Relaxed point defects in HfZr2N3 (P-3m1)

Each is one defect in a periodic cell, named by the atoms that it adds and removes. Nearby atoms may have rearranged, and its site needn't be the most stable one. Unless it was free, the lattice is the bulk crystal's, which may come from another functional.

O in place of one N atom (Hf9N26OZr18), relaxed in r2SCAN:
54
Lattice="9.6825 0 0 -4.8412 8.3853 0 4.8412 2.7951 7.9206" pbc="T T T"
Hf 0.004 0.002 -0.001
Hf 3.233 0.005 0.002
Hf 6.459 0.005 0.002
Hf -1.611 2.797 0.002
Hf 1.621 2.798 0.002
Hf 4.845 2.797 0.001
Hf -3.224 5.591 0.002
Hf 0.004 5.592 0.004
Hf 3.234 5.591 0.002
N 1.617 0.933 1.264
N 4.846 0.944 1.267
N 8.075 0.933 1.264
N 0.004 3.734 1.267
N 3.241 3.725 1.267
N 6.451 3.724 1.267
N -1.605 6.522 1.267
N 1.614 6.522 1.267
N 4.845 6.527 1.264
Zr 9.686 1.915 2.614
Zr 3.19 7.432 2.614
Zr 6.501 7.431 2.614
Zr 3.217 1.858 2.656
Zr 6.475 1.857 2.655
Zr 1.626 4.656 2.661
Zr 4.846 4.678 2.655
Zr 8.067 4.657 2.661
Zr 0.004 7.465 2.661
N 4.846 2.798 3.954
N 8.079 2.788 3.962
N 11.295 2.788 3.962
N 3.237 5.602 3.961
N 6.454 5.602 3.962
N 9.687 5.593 3.971
N 1.629 8.388 3.961
O 4.847 8.388 3.966
N 8.062 8.388 3.962
Zr 3.225 3.734 5.264
Zr 6.468 3.734 5.263
Zr 9.687 3.712 5.269
Zr 1.633 6.533 5.268
Zr 4.845 6.472 5.309
Zr 8.059 6.533 5.269
Zr 0.005 9.311 5.264
Zr 3.187 9.345 5.309
Zr 6.506 9.346 5.309
N 4.846 4.657 6.657
N 8.081 4.666 6.656
N 11.293 4.666 6.657
N 9.687 7.447 6.657
N 3.235 7.458 6.658
N 6.457 7.457 6.659
N 4.845 10.248 6.659
N 1.615 10.254 6.657
N 8.078 10.254 6.656

Cu in place of one Hf atom (CuHf8N27Zr18), relaxed in r2SCAN:
54
Lattice="9.6825 0 0 -4.8412 8.3853 0 4.8412 2.7951 7.9206" pbc="T T T"
Hf 1.606 2.786 0.006
Hf 4.842 2.796 0.03
Hf 8.08 2.756 0.012
Hf 3.252 5.636 0.006
Hf 6.427 5.62 0.012
Hf -1.626 8.383 0.006
Hf 1.666 8.383 0.006
N 4.838 0.92 1.268
N 1.68 0.97 1.322
N 7.992 0.966 1.314
N 0.002 3.721 1.261
N 3.216 3.729 1.268
N 6.463 3.731 1.27
N 4.832 6.438 1.314
N -1.618 6.526 1.261
N 1.613 6.521 1.264
Zr 9.666 1.827 2.611
Zr 8.08 4.665 2.643
Zr 3.259 7.472 2.596
Zr 6.415 7.458 2.611
Zr 3.266 1.886 2.699
Zr 6.408 1.882 2.695
Zr 4.834 4.609 2.695
Zr 1.604 4.663 2.651
Zr -0.001 7.443 2.651
N 4.832 8.38 3.908
N 4.834 2.791 4.026
N 8.067 2.793 3.965
N 11.296 2.791 3.96
N 3.228 5.588 3.968
N 6.452 5.59 3.965
N 9.682 5.59 3.966
N 1.612 8.387 3.968
N 8.065 8.387 3.96
Zr 4.837 6.565 5.231
Zr 3.263 9.292 5.231
Zr 6.409 9.29 5.235
Zr 3.249 3.697 5.326
Zr 6.437 3.716 5.292
Zr 9.684 3.737 5.282
Zr 1.606 6.517 5.279
Zr 8.078 6.518 5.282
Zr -0.015 9.35 5.326
N 4.829 4.737 6.618
N 1.676 10.199 6.618
N 7.99 10.203 6.619
N 8.066 4.657 6.666
N 11.299 4.657 6.667
N 3.217 7.447 6.663
N 6.461 7.445 6.66
N 9.683 7.457 6.667
N 4.837 10.258 6.66
Cu 5.209 3.003 7.772
Hf 4.838 8.384 7.896

Cu in place of one Zr atom (CuHf9N27Zr17), relaxed in r2SCAN:
54
Lattice="9.6825 0 0 -4.8412 8.3853 0 4.8412 2.7951 7.9206" pbc="T T T"
Hf 9.682 0.033 0.037
Hf 1.585 2.779 0.037
Hf 8.097 2.779 0.037
N 1.66 0.905 1.227
N 8.022 0.905 1.227
N 0 3.78 1.227
N 4.841 0.935 1.256
N 3.223 3.724 1.264
N 6.46 3.724 1.264
N -1.616 6.52 1.256
N 1.616 6.52 1.256
N 4.841 6.527 1.264
Zr 3.198 1.86 2.642
Zr 6.485 1.86 2.642
Zr 1.596 4.635 2.642
Zr 8.086 4.635 2.642
Zr 0 7.454 2.619
Zr 3.239 7.481 2.642
Zr 6.443 7.481 2.642
Zr 4.841 4.658 2.651
Cu 9.682 1.863 3.053
N 4.841 2.788 3.943
N 0 5.586 3.947
N 3.222 5.594 3.943
N 6.461 5.594 3.943
N -1.618 8.388 3.947
N 1.618 8.388 3.947
N 1.65 2.816 3.966
N 8.033 2.816 3.966
N 4.841 8.344 3.966
Zr 9.682 3.711 5.243
Zr 3.241 9.325 5.243
Zr 6.441 9.325 5.243
Zr 3.273 3.753 5.301
Zr 6.409 3.753 5.301
Zr 1.604 6.528 5.256
Zr 4.841 6.469 5.301
Zr 8.079 6.528 5.256
Zr 0 9.305 5.256
N 8.069 4.656 6.646
N 11.296 4.656 6.646
N 3.229 7.455 6.646
N 6.453 7.455 6.646
N 1.616 10.25 6.646
N 4.841 10.249 6.609
N 8.067 10.25 6.646
N 4.841 4.658 6.704
N 9.682 7.454 6.657
Hf 8.094 2.781 7.881
Hf 11.271 2.781 7.881
Hf 9.682 5.594 7.919
Hf 4.841 8.414 7.881
Hf 8.072 8.384 7.919
Hf 11.293 8.384 7.919

Cu in place of one N atom (CuHf9N26Zr18), relaxed in r2SCAN:
54
Lattice="9.6825 0 0 -4.8412 8.3853 0 4.8412 2.7951 7.9206" pbc="T T T"
Hf 3.234 0.006 0.002
Hf 6.458 0.006 0.002
Hf -1.613 2.798 0.002
Hf 1.622 2.798 0.002
Hf 4.846 2.798 0.002
Hf -3.225 5.589 0.002
Hf 3.234 5.589 0.002
Hf 4.846 8.388 0.075
N 0.005 3.774 1.226
N -1.57 6.502 1.226
N 1.58 6.502 1.226
N 1.652 0.953 1.256
N 4.846 0.954 1.269
N 8.04 0.954 1.256
N 3.249 3.72 1.269
N 6.442 3.719 1.268
N 4.846 6.486 1.256
Zr 9.687 1.987 2.581
Zr 1.62 4.66 2.641
Zr 8.071 4.66 2.641
Zr 3.127 7.395 2.582
Zr 6.565 7.395 2.581
Zr 0.005 7.458 2.641
Zr 3.206 1.851 2.67
Zr 6.486 1.852 2.669
Zr 4.846 4.691 2.669
N 4.845 2.797 3.947
N 1.637 2.83 3.962
N 8.055 2.83 3.962
N 3.213 5.56 3.961
N 6.479 5.561 3.962
N 9.687 5.593 3.976
N -1.572 8.388 3.962
N 1.581 8.388 3.961
Cu 4.846 8.388 3.963
Zr 3.23 3.731 5.283
Zr 6.461 3.73 5.283
Zr 9.688 3.699 5.254
Zr 4.846 6.403 5.342
Zr 1.644 6.539 5.255
Zr 8.048 6.54 5.254
Zr 0.005 9.317 5.283
Zr 3.127 9.38 5.342
Zr 6.564 9.38 5.342
N 4.846 4.616 6.698
N 8.09 4.671 6.655
N 11.283 4.671 6.655
N 3.199 7.437 6.668
N 6.493 7.437 6.668
N 9.687 7.436 6.655
N 1.58 10.274 6.698
N 4.846 10.29 6.668
N 8.113 10.274 6.698
Hf 4.846 8.388 7.849

Ag in place of one Hf atom (AgHf8N27Zr18), relaxed in r2SCAN:
54
Lattice="9.6825 0 0 -4.8412 8.3853 0 4.8412 2.7951 7.9206" pbc="T T T"
Ag 0 0 0
Hf 3.203 0 0
Hf 6.48 0 0
Hf -1.601 2.773 0
Hf 1.601 2.773 0
Hf 4.841 2.795 0.026
Hf -3.24 5.612 0
Hf 3.24 5.612 0
N 4.841 0.919 1.264
N 1.739 1.004 1.343
N 7.943 1.004 1.343
N 0 3.722 1.256
N 3.216 3.733 1.264
N 6.466 3.733 1.264
N 4.841 6.377 1.343
N -1.618 6.524 1.256
N 1.618 6.524 1.256
Zr 9.682 1.843 2.616
Zr 1.604 4.664 2.641
Zr 8.079 4.664 2.641
Zr 0 7.442 2.641
Zr 3.245 7.464 2.616
Zr 6.438 7.464 2.616
Zr 3.276 1.892 2.703
Zr 6.406 1.892 2.703
Zr 4.841 4.602 2.703
N 4.841 8.385 3.881
N 1.614 2.794 3.96
N 4.841 2.795 4.04
N 8.068 2.794 3.96
N 0 5.59 3.96
N 3.228 5.59 3.96
N 6.454 5.59 3.96
N -1.614 8.386 3.96
N 1.614 8.386 3.96
Zr 4.841 6.578 5.218
Zr 3.276 9.289 5.218
Zr 6.406 9.289 5.218
Zr 3.245 3.717 5.304
Zr 6.438 3.717 5.304
Zr 9.682 3.738 5.28
Zr 1.604 6.516 5.28
Zr 8.079 6.516 5.28
Zr 0 9.337 5.304
N 4.841 4.804 6.577
N 1.739 10.176 6.577
N 7.943 10.176 6.577
N 8.064 4.656 6.665
N 11.301 4.656 6.665
N 3.216 7.447 6.657
N 6.466 7.447 6.657
N 9.682 7.459 6.665
N 4.841 10.262 6.657
Hf 4.841 8.385 7.894

Ag in place of one Zr atom (AgHf9N27Zr17), relaxed in r2SCAN:
54
Lattice="9.6825 0 0 -4.8412 8.3853 0 4.8412 2.7951 7.9206" pbc="T T T"
Hf 9.687 0.018 0.033
Hf 1.605 2.79 0.032
Hf 4.846 2.801 0.007
Hf 8.086 2.79 0.033
Hf 3.235 5.591 0.007
Hf 6.456 5.591 0.007
N 1.712 0.88 1.206
N 7.98 0.88 1.206
N 0.004 3.838 1.206
N 4.846 0.939 1.262
N 3.227 3.726 1.274
N 6.465 3.726 1.274
N -1.614 6.522 1.262
N 1.623 6.522 1.262
N 4.846 6.531 1.274
Ag 9.687 1.866 2.63
Zr 0.005 7.456 2.622
Zr 3.217 1.868 2.663
Zr 6.475 1.868 2.663
Zr 1.612 4.647 2.663
Zr 8.08 4.646 2.663
Zr 4.846 4.661 2.652
Zr 3.241 7.468 2.663
Zr 6.45 7.469 2.663
N 1.706 2.848 4.028
N 4.846 2.79 3.957
N 7.986 2.848 4.027
N 0.005 5.589 3.953
N 3.226 5.596 3.957
N 6.466 5.597 3.956
N 4.846 8.287 4.027
N -1.612 8.39 3.953
N 1.621 8.389 3.953
Zr 9.687 3.705 5.242
Zr 3.253 9.331 5.242
Zr 6.439 9.331 5.242
Zr 3.29 3.763 5.318
Zr 6.402 3.763 5.318
Zr 1.603 6.534 5.26
Zr 4.846 6.457 5.318
Zr 8.09 6.534 5.26
Zr 0.005 9.301 5.26
N 4.846 10.251 6.605
N 4.846 4.661 6.745
N 8.073 4.662 6.652
N 11.301 4.662 6.653
N 3.232 7.456 6.652
N 6.46 7.456 6.652
N 9.687 7.456 6.668
N 1.618 10.251 6.652
N 8.074 10.251 6.653
Hf 4.846 8.427 7.879
Hf 3.266 11.163 7.879
Hf 6.426 11.163 7.879

Ag in place of one N atom (AgHf9N26Zr18), relaxed in r2SCAN:
54
Lattice="9.6825 0 0 -4.8412 8.3853 0 4.8412 2.7951 7.9206" pbc="T T T"
Hf 3.241 0.018 0.002
Hf 6.451 0.018 0.002
Hf 1.636 2.798 0.002
Hf 4.846 2.797 0.002
Hf 8.056 2.798 0.002
Hf 3.241 5.578 0.002
Hf 6.451 5.578 0.002
Hf 4.847 8.388 0.091
N 0.005 3.797 1.195
N -1.55 6.491 1.196
N 1.56 6.491 1.196
N 1.655 0.955 1.264
N 4.846 0.961 1.27
N 8.037 0.955 1.263
N 3.255 3.716 1.27
N 6.437 3.716 1.27
N 4.846 6.482 1.264
Zr 9.686 2.074 2.533
Zr 3.051 7.352 2.534
Zr 6.639 7.351 2.533
Zr 1.619 4.66 2.642
Zr 8.073 4.661 2.642
Zr 0.004 7.457 2.642
Zr 3.201 1.848 2.672
Zr 6.49 1.849 2.671
Zr 4.846 4.696 2.671
N 4.845 2.797 3.945
N 1.636 2.827 3.962
N 8.056 2.828 3.963
N 3.215 5.563 3.961
N 6.477 5.562 3.963
N 9.687 5.593 3.979
N -1.575 8.388 3.962
N 1.584 8.388 3.961
Ag 4.846 8.388 3.962
Zr 3.232 3.731 5.282
Zr 6.46 3.73 5.282
Zr 9.688 3.694 5.251
Zr 1.649 6.542 5.254
Zr 8.043 6.543 5.251
Zr 0.006 9.319 5.282
Zr 4.846 6.316 5.391
Zr 3.051 9.424 5.391
Zr 6.64 9.424 5.39
N 4.846 4.593 6.728
N 8.096 4.674 6.654
N 11.277 4.674 6.654
N 3.196 7.435 6.661
N 6.497 7.435 6.66
N 9.686 7.429 6.654
N 1.559 10.286 6.728
N 4.846 10.294 6.66
N 8.132 10.285 6.728
Hf 4.846 8.388 7.833

Mo in place of one Hf atom (Hf8MoN27Zr18), relaxed in r2SCAN:
54
Lattice="9.6825 0 0 -4.8412 8.3853 0 4.8412 2.7951 7.9206" pbc="T T T"
Mo 0.004 0.003 0.007
Hf 3.192 0.003 0.002
Hf 6.499 0.003 0.001
Hf -1.589 2.764 0.001
Hf 1.599 2.763 0.002
Hf 4.846 2.798 0.011
Hf -3.242 5.627 0.001
Hf 3.252 5.627 0.001
N 4.846 0.919 1.259
N 1.672 0.966 1.294
N 8.019 0.966 1.294
N 0.005 3.715 1.257
N 3.219 3.738 1.259
N 6.473 3.737 1.259
N -1.621 6.531 1.257
N 1.631 6.532 1.257
N 4.846 6.462 1.293
Zr 9.687 1.833 2.617
Zr 1.61 4.666 2.649
Zr 8.082 4.666 2.649
Zr 0.005 7.446 2.649
Zr 3.261 7.473 2.618
Zr 6.43 7.473 2.617
Zr 3.265 1.885 2.68
Zr 6.427 1.884 2.68
Zr 4.846 4.624 2.679
N 4.846 8.388 3.93
N 1.619 2.793 3.961
N 4.846 2.798 3.992
N 8.072 2.793 3.962
N 0.005 5.593 3.961
N 3.237 5.594 3.962
N 6.455 5.594 3.962
N -1.612 8.391 3.961
N 1.621 8.391 3.962
Zr 4.846 6.562 5.245
Zr 3.265 9.301 5.245
Zr 6.427 9.301 5.245
Zr 3.261 3.713 5.304
Zr 6.43 3.712 5.304
Zr 9.687 3.741 5.275
Zr 1.608 6.519 5.275
Zr 8.083 6.519 5.275
Zr 0.005 9.353 5.304
N 4.846 4.72 6.632
N 1.67 10.222 6.632
N 8.022 10.221 6.631
N 8.061 4.654 6.666
N 11.313 4.654 6.666
N 3.218 7.448 6.664
N 6.474 7.448 6.665
N 9.687 7.471 6.666
N 4.846 10.268 6.665
Hf 4.846 8.388 7.913

Mo in place of one Zr atom (Hf9MoN27Zr17), relaxed in r2SCAN:
54
Lattice="9.6825 0 0 -4.8412 8.3853 0 4.8412 2.7951 7.9206" pbc="T T T"
Hf 9.687 0.029 0.035
Hf 1.596 2.785 0.035
Hf 4.846 2.797 0.006
Hf 8.096 2.785 0.035
Hf -3.222 5.593 0.005
Hf 3.232 5.593 0.006
N 1.656 0.913 1.252
N 4.846 0.946 1.272
N 8.036 0.912 1.252
N 3.223 3.724 1.271
N 6.469 3.724 1.271
N 0.005 3.773 1.253
N -1.619 6.519 1.272
N 1.628 6.519 1.272
N 4.846 6.535 1.271
Mo 9.686 1.865 2.562
Zr 4.846 4.661 2.647
Zr 0.004 7.456 2.637
Zr 3.189 1.865 2.664
Zr 6.502 1.865 2.665
Zr 1.596 4.625 2.664
Zr 8.095 4.625 2.664
Zr 3.253 7.493 2.665
Zr 6.439 7.493 2.664
N 4.845 2.785 3.946
N 3.221 5.598 3.946
N 6.471 5.599 3.946
N 8.078 2.795 3.969
N 11.297 2.796 3.969
N 0.004 5.58 3.959
N -1.62 8.394 3.959
N 1.629 8.394 3.959
N 4.846 8.393 3.969
Zr 9.687 3.703 5.257
Zr 3.27 3.751 5.293
Zr 6.423 3.751 5.293
Zr 1.61 6.53 5.259
Zr 4.846 6.482 5.293
Zr 8.082 6.53 5.258
Zr 0.005 9.31 5.259
Zr 3.255 9.333 5.257
Zr 6.436 9.332 5.257
N 4.845 4.661 6.693
N 8.07 4.661 6.656
N 11.305 4.661 6.656
N 3.235 7.453 6.657
N 6.458 7.453 6.657
N 9.687 7.456 6.669
N 1.617 10.255 6.657
N 4.846 10.251 6.663
N 8.075 10.255 6.657
Hf 8.088 2.79 7.904
Hf 11.287 2.79 7.905
Hf 4.846 8.404 7.904

Mo in place of one N atom (Hf9MoN26Zr18), relaxed in r2SCAN:
54
Lattice="9.6825 0 0 -4.8412 8.3853 0 4.8412 2.7951 7.9206" pbc="T T T"
Hf 3.232 0.007 0
Hf 6.451 0.007 0
Hf 1.622 2.795 0
Hf 4.841 2.795 0
Hf 8.061 2.795 0
Hf 3.232 5.583 0
Hf 6.451 5.583 0
Hf 4.841 8.385 0.118
N 1.672 0.965 1.237
N 8.01 0.965 1.237
N 0 3.783 1.204
N -1.565 6.494 1.204
N 1.565 6.494 1.204
N 4.841 6.454 1.237
N 4.841 0.951 1.269
N 3.244 3.717 1.269
N 6.439 3.717 1.269
Zr 9.682 2.009 2.58
Zr 1.611 4.66 2.624
Zr 8.071 4.66 2.624
Zr 3.101 7.381 2.58
Zr 6.581 7.381 2.58
Zr 0 7.451 2.624
Zr 3.202 1.849 2.67
Zr 6.481 1.849 2.67
Zr 4.841 4.688 2.67
N 4.841 2.795 3.954
N 1.655 2.866 3.96
N 8.028 2.866 3.96
N 3.187 5.52 3.96
N 6.496 5.52 3.96
N 9.682 5.59 3.967
N -1.532 8.385 3.96
N 1.532 8.385 3.96
Mo 4.841 8.385 3.96
Zr 3.23 3.725 5.296
Zr 6.453 3.725 5.296
Zr 9.682 3.697 5.25
Zr 4.841 6.376 5.341
Zr 1.639 6.537 5.25
Zr 8.043 6.537 5.25
Zr 0 9.32 5.296
Zr 3.101 9.39 5.341
Zr 6.581 9.39 5.341
N 4.841 4.602 6.716
N 8.085 4.668 6.652
N 11.28 4.668 6.652
N 3.169 7.42 6.683
N 6.514 7.42 6.683
N 9.682 7.435 6.652
N 1.565 10.277 6.716
N 4.841 10.316 6.683
N 8.117 10.277 6.716
Hf 4.841 8.385 7.802

Sn in place of one Hf atom (Hf8N27SnZr18), relaxed in r2SCAN:
54
Lattice="9.6825 0 0 -4.8412 8.3853 0 4.8412 2.7951 7.9206" pbc="T T T"
Sn 0 0 0
Hf 3.262 0 0
Hf 6.42 0 0
Hf -1.631 2.825 0
Hf 1.631 2.825 0
Hf 4.841 2.795 0.01
Hf -3.21 5.56 0
Hf 3.21 5.56 0
N 1.605 0.927 1.258
N 4.841 0.93 1.269
N 8.077 0.927 1.258
N 0 3.721 1.26
N 3.226 3.728 1.269
N 6.457 3.728 1.269
N -1.618 6.525 1.26
N 1.618 6.525 1.26
N 4.841 6.532 1.258
Zr 1.611 4.66 2.647
Zr 8.071 4.66 2.647
Zr 0 7.451 2.647
Zr 3.265 1.885 2.666
Zr 6.417 1.885 2.666
Zr 9.682 1.893 2.683
Zr 4.841 4.615 2.666
Zr 3.202 7.439 2.683
Zr 6.481 7.439 2.683
N 4.841 8.385 3.918
N 1.619 2.786 3.96
N 4.841 2.795 4.002
N 8.064 2.786 3.96
N 0 5.59 3.96
N 3.238 5.59 3.96
N 6.445 5.59 3.96
N -1.619 8.394 3.96
N 1.619 8.394 3.96
Zr 3.202 3.742 5.237
Zr 6.481 3.742 5.237
Zr 0 9.287 5.237
Zr 9.682 3.729 5.273
Zr 1.611 6.521 5.273
Zr 8.071 6.521 5.273
Zr 4.841 6.566 5.254
Zr 3.265 9.295 5.254
Zr 6.417 9.295 5.254
N 4.841 4.648 6.663
N 8.064 4.656 6.66
N 11.301 4.656 6.66
N 3.226 7.453 6.652
N 6.457 7.453 6.652
N 9.682 7.459 6.66
N 1.605 10.254 6.663
N 4.841 10.251 6.652
N 8.077 10.254 6.663
Hf 4.841 8.385 7.911

Sn in place of one Zr atom (Hf9N27SnZr17), relaxed in r2SCAN:
54
Lattice="9.6825 0 0 -4.8412 8.3853 0 4.8412 2.7951 7.9206" pbc="T T T"
N 1.592 0.944 1.284
N 4.841 0.925 1.256
N 8.09 0.944 1.284
N 0 3.702 1.284
N 3.219 3.722 1.265
N 6.463 3.722 1.265
N -1.608 6.525 1.256
N 1.608 6.525 1.256
N 4.841 6.531 1.265
Sn 9.682 1.863 2.632
Zr 4.841 4.658 2.643
Zr 0 7.454 2.643
Zr 3.28 1.864 2.657
Zr 6.402 1.864 2.657
Zr 1.64 4.704 2.657
Zr 8.042 4.704 2.657
Zr 3.201 7.408 2.657
Zr 6.481 7.408 2.657
N 8.11 2.771 3.919
N 11.255 2.771 3.919
N 4.841 8.433 3.919
N 4.841 2.806 3.978
N 3.237 5.585 3.978
N 6.445 5.585 3.978
N 9.682 5.582 3.956
N 1.621 8.389 3.956
N 8.062 8.389 3.956
Zr 3.251 3.741 5.282
Zr 6.431 3.741 5.282
Zr 9.682 3.744 5.314
Zr 1.605 6.527 5.266
Zr 4.841 6.494 5.282
Zr 8.077 6.527 5.266
Zr 0 9.307 5.266
Zr 3.213 9.308 5.314
Zr 6.47 9.308 5.314
N 4.841 10.249 6.645
N 4.841 4.658 6.672
N 8.056 4.66 6.66
N 11.309 4.66 6.66
N 3.233 7.442 6.66
N 6.45 7.442 6.66
N 9.682 7.454 6.666
N 1.606 10.259 6.66
N 8.076 10.259 6.66
Hf 3.204 5.604 7.89
Hf 6.478 5.604 7.89
Hf 9.682 5.588 7.918
Hf 1.616 8.386 7.918
Hf 4.841 8.421 7.903
Hf 8.067 8.386 7.918
Hf 0 11.153 7.89
Hf 3.259 11.162 7.903
Hf 6.424 11.162 7.903

Sn in place of one N atom (Hf9N26SnZr18), relaxed in r2SCAN:
54
Lattice="9.6825 0 0 -4.8412 8.3853 0 4.8412 2.7951 7.9206" pbc="T T T"
Hf 3.24 0.022 0
Hf 6.442 0.022 0
Hf 1.639 2.795 0
Hf 4.841 2.795 0
Hf 8.044 2.795 0
Hf 3.24 5.568 0
Hf 6.442 5.568 0
Hf 4.841 8.385 0.092
N 0 3.803 1.158
N -1.548 6.484 1.158
N 1.548 6.484 1.158
N 4.841 0.95 1.268
N 1.662 0.96 1.27
N 8.02 0.96 1.27
N 3.243 3.718 1.268
N 6.439 3.718 1.268
N 4.841 6.466 1.27
Zr 9.682 2.119 2.537
Zr 3.006 7.326 2.537
Zr 6.676 7.326 2.537
Zr 1.607 4.663 2.627
Zr 8.076 4.663 2.627
Zr 0 7.445 2.627
Zr 3.216 1.857 2.662
Zr 6.466 1.857 2.662
Zr 4.841 4.671 2.662
N 1.639 2.839 3.96
N 4.841 2.795 3.954
N 8.043 2.839 3.96
N 3.202 5.546 3.96
N 6.481 5.546 3.96
N 9.682 5.59 3.966
N -1.563 8.385 3.96
N 1.563 8.385 3.96
Sn 4.841 8.385 3.96
Zr 3.234 3.723 5.293
Zr 6.448 3.723 5.293
Zr 9.682 3.714 5.258
Zr 1.625 6.528 5.258
Zr 8.058 6.528 5.258
Zr 0 9.325 5.293
Zr 4.841 6.266 5.383
Zr 3.006 9.445 5.383
Zr 6.676 9.445 5.383
N 8.084 4.668 6.652
N 11.281 4.668 6.652
N 3.179 7.426 6.651
N 6.503 7.426 6.651
N 9.682 7.435 6.652
N 4.841 10.305 6.651
N 4.841 4.582 6.763
N 1.548 10.287 6.763
N 8.135 10.287 6.763
Hf 4.841 8.385 7.829

Mn in place of one Hf atom (Hf8MnN27Zr18, net moment 4.5 μB), relaxed in r2SCAN:
54
Lattice="9.6825 0 0 -4.8412 8.3853 0 4.8412 2.7951 7.9206" pbc="T T T"
Mn 0 0 0
Hf 3.202 0 0
Hf 6.48 0 0
Hf -1.601 2.773 0
Hf 1.601 2.773 0
Hf 4.841 2.795 0.019
Hf -3.24 5.612 0
Hf 3.24 5.612 0
N 4.841 0.925 1.264
N 1.648 0.952 1.284
N 8.034 0.952 1.284
N 0 3.725 1.259
N 3.222 3.73 1.264
N 6.46 3.73 1.264
N -1.615 6.523 1.259
N 1.615 6.523 1.259
N 4.841 6.482 1.284
Zr 9.682 1.847 2.626
Zr 1.609 4.661 2.646
Zr 8.073 4.661 2.646
Zr 0 7.448 2.646
Zr 3.241 7.462 2.626
Zr 6.441 7.462 2.626
Zr 3.254 1.879 2.68
Zr 6.428 1.879 2.68
Zr 4.841 4.628 2.68
N 4.841 8.385 3.922
N 1.615 2.792 3.96
N 4.841 2.795 3.999
N 8.067 2.792 3.96
N 0 5.59 3.96
N 3.231 5.59 3.96
N 6.452 5.59 3.96
N -1.615 8.388 3.96
N 1.615 8.388 3.96
Zr 4.841 6.553 5.24
Zr 3.254 9.301 5.24
Zr 6.428 9.301 5.24
Zr 3.241 3.719 5.294
Zr 6.441 3.719 5.294
Zr 9.682 3.732 5.275
Zr 1.609 6.519 5.275
Zr 8.073 6.519 5.275
Zr 0 9.333 5.294
N 4.841 4.699 6.636
N 1.648 10.229 6.636
N 8.034 10.229 6.636
N 8.067 4.658 6.661
N 11.298 4.658 6.661
N 3.222 7.45 6.657
N 6.46 7.45 6.657
N 9.682 7.455 6.661
N 4.841 10.255 6.657
Hf 4.841 8.385 7.902

Mn in place of one Zr atom (Hf9MnN27Zr17, net moment 4.3 μB), relaxed in r2SCAN:
54
Lattice="9.6825 0 0 -4.8412 8.3853 0 4.8412 2.7951 7.9206" pbc="T T T"
Hf 9.682 0.016 0.024
Hf 1.6 2.787 0.024
Hf 4.841 2.795 0.001
Hf 8.083 2.787 0.024
Hf 3.228 5.59 0.001
Hf 6.455 5.59 0.001
N 1.626 0.925 1.261
N 4.841 0.932 1.262
N 8.056 0.925 1.261
N 0 3.741 1.261
N 3.224 3.725 1.268
N 6.458 3.725 1.268
N -1.614 6.522 1.262
N 1.614 6.522 1.262
N 4.841 6.525 1.268
Zr 4.841 4.658 2.65
Zr 0 7.454 2.631
Zr 3.214 1.864 2.657
Zr 6.469 1.864 2.657
Mn 9.682 1.863 2.671
Zr 1.607 4.646 2.657
Zr 8.075 4.646 2.657
Zr 3.235 7.465 2.657
Zr 6.448 7.465 2.657
N 1.614 2.795 3.954
N 4.841 2.794 3.956
N 8.068 2.795 3.954
N 0 5.588 3.957
N 3.227 5.591 3.956
N 6.456 5.591 3.956
N -1.616 8.386 3.957
N 1.616 8.386 3.957
N 4.841 8.384 3.954
Zr 9.682 3.707 5.25
Zr 3.245 9.327 5.25
Zr 6.438 9.327 5.25
Zr 3.256 3.744 5.293
Zr 6.426 3.744 5.293
Zr 1.605 6.527 5.263
Zr 4.841 6.488 5.293
Zr 8.077 6.527 5.263
Zr 0 9.307 5.263
N 4.841 10.249 6.636
N 4.841 4.658 6.693
N 8.065 4.657 6.655
N 11.299 4.657 6.655
N 3.231 7.452 6.655
N 6.452 7.452 6.655
N 9.682 7.454 6.662
N 1.613 10.252 6.655
N 8.069 10.252 6.655
Hf 4.841 8.406 7.898
Hf 3.246 11.17 7.898
Hf 6.437 11.17 7.898

Mn in place of one N atom (Hf9MnN26Zr18), relaxed in r2SCAN:
54
Lattice="9.6825 0 0 -4.8412 8.3853 0 4.8412 2.7951 7.9206" pbc="T T T"
Hf 3.228 0.002 0
Hf 6.454 0.002 0
Hf 1.616 2.795 0
Hf 4.841 2.795 0
Hf 8.067 2.795 0
Hf 3.228 5.589 0
Hf 6.454 5.589 0
Hf 4.841 8.385 0.087
N 1.657 0.957 1.235
N 8.025 0.957 1.235
N 0 3.758 1.237
N -1.587 6.506 1.237
N 1.587 6.506 1.237
N 4.841 6.472 1.235
N 4.841 0.944 1.267
N 3.238 3.721 1.267
N 6.445 3.721 1.267
Zr 9.682 1.917 2.62
Zr 1.611 4.66 2.626
Zr 8.072 4.66 2.626
Zr 0 7.45 2.626
Zr 3.181 7.427 2.62
Zr 6.502 7.427 2.62
Zr 3.206 1.851 2.668
Zr 6.476 1.851 2.668
Zr 4.841 4.683 2.668
N 4.841 2.795 3.954
N 1.65 2.857 3.96
N 8.033 2.857 3.96
N 3.192 5.528 3.96
N 6.491 5.528 3.96
N 9.682 5.59 3.966
N -1.542 8.385 3.96
N 1.542 8.385 3.96
Mn 4.841 8.385 3.96
Zr 3.231 3.725 5.295
Zr 6.452 3.725 5.295
Zr 9.682 3.702 5.252
Zr 1.635 6.534 5.252
Zr 4.841 6.468 5.301
Zr 8.048 6.534 5.252
Zr 0 9.321 5.295
Zr 3.181 9.344 5.301
Zr 6.502 9.344 5.301
N 4.841 4.627 6.683
N 8.079 4.664 6.654
N 11.286 4.664 6.654
N 3.184 7.428 6.686
N 6.498 7.428 6.686
N 9.682 7.442 6.654
N 1.587 10.264 6.683
N 4.841 10.299 6.686
N 8.096 10.264 6.683
Hf 4.841 8.385 7.833
